Relaxed structures: Fd-3m Ge(100) on R-3m LiCoO2(10-14)

2 cells of Ge(100) on 2 of LiCoO2(10-14), with [010] along [1-210]; the film is strained by −0.3% and −0.9% in the plane and +0.6% along its normal. The learned potential PET-MAD placed the film on the substrate, for up to three pairs of terminations. DFT then relaxed up to 6 Å on each side of the interface, with the rest of the substrate held and the rest of the film rigid, and the same atoms of each slab alone.

The interface (Co18Ge32H4Li18O36), relaxed in r2SCAN+rVV10:
108
Lattice="5.6061 0 0 0 5.641 0 0 0 53.76" pbc="T T F"
Li 0.001 0.209 6.659
Li 2.804 0.209 6.659
O 1.403 1.705 6.66
O 4.207 1.705 6.66
Co 0.001 2.945 6.764
Co 2.804 2.945 6.764
O 1.403 4.269 6.778
O 4.206 4.269 6.778
O 0 3.083 8.59
O 2.803 3.083 8.59
Li 1.399 1.497 8.667
Li 4.202 1.497 8.667
Co 1.402 4.366 8.697
Co 4.205 4.366 8.697
O 0.001 0.011 8.793
O 2.804 0.011 8.793
O 1.401 4.445 10.624
O 4.205 4.445 10.624
Co 0 0.104 10.701
Co 2.803 0.104 10.701
Li 0 2.925 10.701
Li 2.803 2.925 10.701
O 1.401 1.405 10.778
O 4.205 1.405 10.778
O 0 0.197 12.612
O 2.803 0.197 12.612
Co 1.401 1.497 12.689
Co 4.205 1.497 12.689
Li 1.401 4.318 12.689
Li 4.205 4.318 12.689
O 0 2.798 12.766
O 2.803 2.798 12.766
O 1.401 1.59 14.6
O 4.205 1.59 14.6
Li 0 0.07 14.677
Li 2.803 0.07 14.677
Co 0 2.89 14.677
Co 2.803 2.89 14.677
O 1.401 4.191 14.754
O 4.205 4.191 14.754
O 0 2.983 16.588
O 2.803 2.983 16.588
Li 1.401 1.462 16.665
Li 4.205 1.462 16.665
Co 1.401 4.283 16.665
Co 4.205 4.283 16.665
O 0 5.584 16.742
O 2.803 5.584 16.742
Li 0.002 2.839 18.611
O 1.399 4.378 18.574
O 4.206 4.377 18.572
Co 0 0.034 18.655
Co 2.802 0.036 18.653
O 1.397 1.332 18.719
O 4.208 1.332 18.736
Li 2.797 2.846 18.664
O 2.802 0.137 20.566
O 5.604 0.123 20.57
Co 1.401 1.44 20.635
Li 4.176 4.213 20.556
Co 4.201 1.431 20.668
O 2.82 2.74 20.692
Li 1.431 4.222 20.692
O 5.579 2.724 20.791
O 1.378 1.494 22.5
O 4.203 1.476 22.577
Li 0.05 5.584 22.601
Li 2.747 5.567 22.615
Co 0.022 2.79 22.659
O 1.386 4.062 22.719
Co 2.757 2.732 22.758
O 4.237 4.104 23.076
Ge 2.523 2.389 24.998
Ge 4.256 4.129 24.985
Ge 3.478 0.513 26.191
Ge 0.656 3.334 26.202
Ge 4.923 1.871 27.647
Ge 2.014 4.805 27.636
Ge 3.466 3.338 29.011
Ge 0.68 0.528 29.118
Ge 2.074 1.936 30.483
Ge 4.877 4.756 30.483
Ge 3.475 0.525 31.907
Ge 0.672 3.346 31.907
Ge 4.877 1.936 33.33
Ge 2.074 4.756 33.33
Ge 0.672 0.525 34.754
Ge 3.475 3.346 34.754
Ge 2.074 1.936 36.177
Ge 4.877 4.756 36.177
Ge 3.475 0.525 37.601
Ge 0.672 3.346 37.601
Ge 4.877 1.936 39.025
Ge 2.074 4.756 39.025
Ge 0.672 0.525 40.448
Ge 3.475 3.346 40.448
Ge 2.074 1.937 41.872
Ge 4.877 4.757 41.872
Ge 3.474 0.525 43.3
Ge 0.671 3.346 43.3
Ge 4.874 1.938 44.715
Ge 2.071 4.758 44.715
Ge 0.685 0.541 46.1
Ge 3.488 3.362 46.1
H 1.548 1.383 47.023
H 4.351 4.204 47.023
H 2.651 2.542 47.065
H 5.454 5.363 47.065

The strained slab of Fd-3m Ge(100) alone (Ge32H4), relaxed in r2SCAN+rVV10:
36
Lattice="5.6061 0 0 0 5.641 0 0 0 35.84" pbc="T T F"
Ge 2.43 2.364 6.683
Ge 4.14 4.088 7.499
Ge 3.376 0.638 8.291
Ge 0.716 3.301 8.305
Ge 4.9 1.874 9.773
Ge 1.987 4.811 9.769
Ge 3.455 3.355 11.15
Ge 0.658 0.54 11.261
Ge 2.054 1.947 12.627
Ge 4.857 4.768 12.627
Ge 3.456 0.537 14.051
Ge 0.653 3.358 14.051
Ge 4.857 1.947 15.475
Ge 2.054 4.768 15.475
Ge 0.653 0.537 16.898
Ge 3.456 3.358 16.898
Ge 2.054 1.947 18.322
Ge 4.857 4.768 18.322
Ge 3.456 0.537 19.745
Ge 0.653 3.358 19.745
Ge 4.857 1.947 21.169
Ge 2.054 4.768 21.169
Ge 0.653 0.537 22.593
Ge 3.456 3.358 22.593
Ge 2.055 1.948 24.017
Ge 4.858 4.769 24.017
Ge 3.455 0.536 25.445
Ge 0.652 3.357 25.445
Ge 4.855 1.949 26.86
Ge 2.052 4.77 26.86
Ge 0.666 0.553 28.245
Ge 3.469 3.373 28.245
H 1.528 1.395 29.167
H 2.631 2.554 29.21
H 4.331 4.215 29.167
H 5.434 5.374 29.21
